Relaxed surfaces of TiNb2C3 (I4/mmm)

Miller indices refer to the conventional cell with roughly a = 3.1 Å, c = 13.3 Å. A slab's termination, or an adsorbate's site, needn't be the most stable one. Unless it was free, the lattice is the bulk crystal's, which may come from another functional.

A (001) slab (6 C, 4 Nb and 2 Ti atoms), relaxed in r2SCAN:
12
Lattice="3.1385 0 0 0 3.1385 0 0 0 25.7998" pbc="T T F"
C 0 0 7.355
Nb 1.569 1.569 7.51
Ti 0 0 9.605
C 1.569 1.569 9.551
Nb 1.569 1.569 11.73
C 0 0 11.771
C 1.569 1.569 14.029
Nb 0 0 14.07
C 0 0 16.248
Ti 1.569 1.569 16.195
Nb 0 0 18.29
C 1.569 1.569 18.444

A (110) slab (15 C, 10 Nb and 5 Ti atoms), relaxed in r2SCAN:
30
Lattice="4.4386 0 0 -2.2193 6.6498 0 0 0 23.6571" pbc="T T F"
C 2.219 0 7.405
C 0 2.184 7.353
C 2.219 4.465 7.353
Ti 0 0 7.516
Nb 2.219 2.191 7.512
Nb 0 4.458 7.512
C 0 0 9.604
Nb 0 2.164 9.636
C 2.219 2.188 9.583
C 0 4.461 9.583
Nb 2.219 4.486 9.636
Ti 2.219 0 9.653
Ti 0 0 11.829
C 2.219 0 11.829
C 0 2.189 11.829
Nb 2.219 2.176 11.829
Nb 0 4.474 11.829
C 2.219 4.461 11.829
Ti 2.219 0 14.004
Nb 0 2.164 14.021
Nb 2.219 4.486 14.021
C 0 0 14.054
C 2.219 2.188 14.074
C 0 4.461 14.074
Ti 0 0 16.141
Nb 2.219 2.191 16.145
Nb 0 4.458 16.145
C 2.219 0 16.252
C 0 2.184 16.305
C 2.219 4.465 16.305
